Relaxed structures from a DFT study of the Σ59 (7-13)[11-2] symmetric tilt grain boundary in fcc Ir

They can include metastable forms and reference structures, such as a clean host or a free molecule. Learned potentials proposed many of the starting structures, and made any amorphous part.

One form of the boundary (Ir48), relaxed in r2SCAN:
{"group": "P2_1", "cell": {"a": 4.709, "b": 24.824, "c": 6.079, "beta": 97.42}, "sites": [["Ir", "2a", 0.0017, 0.7243, 0.5515], ["Ir", "2a", 0.0132, 0.3198, 0.4666], ["Ir", "2a", 0.0389, 0.1522, 0.7536], ["Ir", "2a", 0.043, 0.3925, 0.7659], ["Ir", "2a", 0.0909, 0.0724, 0.053], ["Ir", "2a", 0.0937, 0.472, 0.0669], ["Ir", "2a", 0.1433, 0.9916, 0.3603], ["Ir", "2a", 0.1476, 0.5528, 0.3727], ["Ir", "2a", 0.1988, 0.9114, 0.6682], ["Ir", "2a", 0.203, 0.6314, 0.68], ["Ir", "2a", 0.2379, 0.8272, 0.9754], ["Ir", "2a", 0.2439, 0.7171, 0.9855], ["Ir", "2a", 0.2453, 0.2632, 0.862], ["Ir", "2a", 0.2787, 0.1749, 0.1637], ["Ir", "2a", 0.2798, 0.3701, 0.1766], ["Ir", "2a", 0.3274, 0.0924, 0.4755], ["Ir", "2a", 0.3329, 0.4514, 0.488], ["Ir", "2a", 0.3807, 0.0131, 0.7826], ["Ir", "2a", 0.3843, 0.5303, 0.7939], ["Ir", "2a", 0.4285, 0.9304, 0.0833], ["Ir", "2a", 0.4338, 0.6132, 0.0959], ["Ir", "2a", 0.4705, 0.2724, 0.3001], ["Ir", "2a", 0.4744, 0.8494, 0.3855], ["Ir", "2a", 0.482, 0.6944, 0.3998]]}

One form of the boundary (Ir48), relaxed in r2SCAN:
{"group": "P2_1", "cell": {"a": 4.709, "b": 24.922, "c": 6.079, "beta": 97.42}, "sites": [["Ir", "2a", 0.0152, 0.9701, 0.0144], ["Ir", "2a", 0.0348, 0.5496, 0.2924], ["Ir", "2a", 0.0662, 0.889, 0.3193], ["Ir", "2a", 0.0922, 0.6292, 0.5983], ["Ir", "2a", 0.1085, 0.2218, 0.5158], ["Ir", "2a", 0.1173, 0.8096, 0.6263], ["Ir", "2a", 0.1183, 0.2908, 0.8098], ["Ir", "2a", 0.1461, 0.7228, 0.9147], ["Ir", "2a", 0.1481, 0.1514, 0.832], ["Ir", "2a", 0.1679, 0.3706, 0.1068], ["Ir", "2a", 0.1985, 0.0696, 0.1343], ["Ir", "2a", 0.2205, 0.4502, 0.4115], ["Ir", "2a", 0.2538, 0.9889, 0.4378], ["Ir", "2a", 0.277, 0.5295, 0.7181], ["Ir", "2a", 0.3054, 0.9106, 0.7432], ["Ir", "2a", 0.3235, 0.6103, 0.0212], ["Ir", "2a", 0.3569, 0.8276, 0.052], ["Ir", "2a", 0.3658, 0.2716, 0.2164], ["Ir", "2a", 0.3695, 0.6878, 0.3223], ["Ir", "2a", 0.3944, 0.1685, 0.2454], ["Ir", "2a", 0.4128, 0.3486, 0.5282], ["Ir", "2a", 0.4371, 0.0906, 0.5555], ["Ir", "2a", 0.4575, 0.4277, 0.8349], ["Ir", "2a", 0.4907, 0.0106, 0.8605]]}

One form of the boundary (Ir98), relaxed in r2SCAN:
98
Lattice="4.7091 0 0 1.5697 12.0571 0 0 0 25.3974" pbc="T T T"
Ir 4.736 9.428 0.132
Ir 3.931 3.467 0.174
Ir 3.158 5.985 0.633
Ir 3.943 12.002 0.613
Ir 1.587 2.53 1.138
Ir 2.393 8.508 1.076
Ir 1.598 11.096 1.635
Ir 0.799 5.053 1.692
Ir 3.943 1.601 2.104
Ir 4.747 7.59 2.106
Ir 3.948 10.147 2.595
Ir 3.153 4.139 2.693
Ir 1.589 0.701 3.103
Ir 2.395 6.683 3.137
Ir 1.627 9.198 3.543
Ir 0.778 3.222 3.699
Ir 5.512 11.867 4.058
Ir 4.745 5.737 4.25
Ir 3.935 8.274 4.633
Ir 3.151 2.285 4.67
Ir 3.145 10.943 5.077
Ir 2.387 4.872 5.16
Ir 0.758 1.341 5.649
Ir 1.577 7.381 5.651
Ir 5.471 10.015 5.803
Ir 3.074 0.48 6.858
Ir 2.277 3.088 6.94
Ir 3.865 6.504 6.858
Ir 3.119 9.142 6.977
Ir 4.651 4.06 7.825
Ir 5.404 10.122 8.146
Ir 0.724 1.425 8.274
Ir 1.537 7.48 8.32
Ir 2.342 4.996 8.718
Ir 3.099 11.01 8.872
Ir 3.129 2.375 9.275
Ir 3.914 8.382 9.362
Ir 4.691 5.864 9.778
Ir 5.484 11.947 9.908
Ir 0.763 3.31 10.26
Ir 1.588 9.308 10.394
Ir 1.554 0.805 10.828
Ir 2.347 6.782 10.821
Ir 3.105 4.232 11.269
Ir 3.908 10.248 11.376
Ir 3.911 1.702 11.838
Ir 4.714 7.674 11.842
Ir 0.756 5.146 12.281
Ir 1.55 11.183 12.337
Ir 1.543 2.629 12.831
Ir 2.348 8.591 12.873
Ir 2.336 0.055 13.311
Ir 3.121 6.072 13.332
Ir 3.886 3.549 13.774
Ir 4.691 9.527 13.836
Ir 4.681 0.961 14.334
Ir 5.48 7.004 14.391
Ir 1.532 4.467 14.804
Ir 2.336 10.456 14.803
Ir 2.331 1.91 15.294
Ir 3.126 7.918 15.392
Ir 3.884 5.374 15.836
Ir 4.69 11.356 15.802
Ir 4.652 2.859 16.242
Ir 5.501 8.835 16.398
Ir 0.767 0.19 16.756
Ir 1.534 6.32 16.948
Ir 2.344 3.783 17.331
Ir 3.128 9.772 17.369
Ir 3.134 1.114 17.776
Ir 3.891 7.185 17.859
Ir 4.702 4.676 18.35
Ir 5.521 10.716 18.348
Ir 0.808 2.042 18.502
Ir 2.414 5.553 19.557
Ir 4.002 8.969 19.639
Ir 3.205 11.578 19.556
Ir 3.159 2.915 19.676
Ir 1.628 7.998 20.524
Ir 0.875 1.935 20.845
Ir 4.741 4.577 21.019
Ir 5.555 10.632 20.973
Ir 3.937 7.061 21.417
Ir 3.18 1.047 21.571
Ir 3.15 9.682 21.974
Ir 2.365 3.675 22.061
Ir 1.588 6.193 22.476
Ir 0.794 0.11 22.607
Ir 5.515 8.747 22.959
Ir 4.691 2.749 23.092
Ir 3.932 5.275 23.519
Ir 4.725 11.252 23.526
Ir 3.174 7.825 23.968
Ir 2.371 1.809 24.075
Ir 1.564 4.383 24.541
Ir 2.368 10.355 24.537
Ir 4.728 0.875 25.036
Ir 5.523 6.911 24.98

The cleaved cell (Ir48), relaxed in r2SCAN:
48
Lattice="4.7091 0 0 0.7849 6.0286 0 0 0 37.9222" pbc="T T F"
Ir 3.145 1.318 7.175
Ir 4.733 4.865 7.634
Ir 0.817 2.295 8.017
Ir 2.385 5.717 8.426
Ir 3.171 3.217 8.932
Ir 4.003 0.667 9.5
Ir 0.858 4.103 9.999
Ir 1.636 1.573 10.515
Ir 3.199 5.044 10.964
Ir 3.976 2.475 11.488
Ir 0.826 5.954 11.974
Ir 1.624 3.406 12.478
Ir 2.396 0.86 12.993
Ir 3.957 4.352 13.471
Ir 4.758 1.781 13.979
Ir 1.601 5.235 14.479
Ir 2.392 2.694 14.994
Ir 3.187 0.141 15.488
Ir 4.727 3.624 15.959
Ir 0.817 1.028 16.505
Ir 2.425 4.567 16.943
Ir 3.211 1.95 17.423
Ir 0.88 2.927 18.263
Ir 4.747 5.522 18.299
Ir 2.361 4.715 19.507
Ir 0.732 1.144 19.985
Ir 4.662 3.76 20.465
Ir 3.093 0.309 20.893
Ir 2.328 2.84 21.429
Ir 1.507 5.378 21.975
Ir 4.663 1.913 22.44
Ir 3.871 4.475 22.963
Ir 2.301 0.985 23.401
Ir 1.519 3.544 23.957
Ir 4.66 0.09 24.456
Ir 3.872 2.634 24.923
Ir 3.092 5.184 25.458
Ir 1.528 1.698 25.952
Ir 0.741 4.248 26.434
Ir 3.892 0.792 26.949
Ir 3.11 3.346 27.425
Ir 2.333 5.88 27.922
Ir 0.765 2.439 28.424
Ir 4.645 4.99 28.996
Ir 3.08 1.458 29.497
Ir 2.288 4.073 29.911
Ir 0.717 0.605 30.293
Ir 4.623 3.092 30.748

The cleaved cell (Ir48, net moment 0.6 μB), relaxed in r2SCAN:
48
Lattice="4.7091 0 0 0.7849 6.0286 0 0 0 37.9222" pbc="T T F"
Ir 2.35 2.118 6.967
Ir 4.729 2.895 7.766
Ir 0.875 0.437 8.281
Ir 2.423 4.001 8.636
Ir 3.233 1.301 9.188
Ir 4.787 4.835 9.659
Ir 0.878 2.283 10.222
Ir 2.455 5.715 10.685
Ir 3.219 3.183 11.206
Ir 4.021 0.638 11.678
Ir 0.861 4.098 12.187
Ir 1.65 1.555 12.702
Ir 3.221 5.032 13.17
Ir 4.005 2.468 13.695
Ir 0.865 5.949 14.205
Ir 1.651 3.396 14.686
Ir 2.436 0.84 15.199
Ir 3.99 4.329 15.692
Ir 4.794 1.767 16.187
Ir 1.635 5.219 16.681
Ir 2.429 2.673 17.202
Ir 3.225 0.127 17.709
Ir 4.763 3.607 18.176
Ir 0.854 1.015 18.713
Ir 2.46 4.545 19.147
Ir 3.248 1.942 19.635
Ir 0.915 2.911 20.48
Ir 4.765 5.499 20.463
Ir 2.334 4.731 21.726
Ir 0.698 1.146 22.196
Ir 4.651 3.786 22.666
Ir 3.061 0.318 23.11
Ir 2.316 2.847 23.623
Ir 1.484 5.395 24.188
Ir 4.64 1.937 24.643
Ir 3.846 4.481 25.168
Ir 2.279 1.003 25.621
Ir 1.504 3.541 26.171
Ir 4.634 0.079 26.659
Ir 3.868 2.644 27.14
Ir 3.081 5.199 27.64
Ir 1.53 1.698 28.127
Ir 0.749 4.286 28.618
Ir 3.833 0.812 29.203
Ir 3.054 3.306 29.71
Ir 2.265 5.924 30.108
Ir 0.685 2.462 30.501
Ir 4.606 4.935 30.955
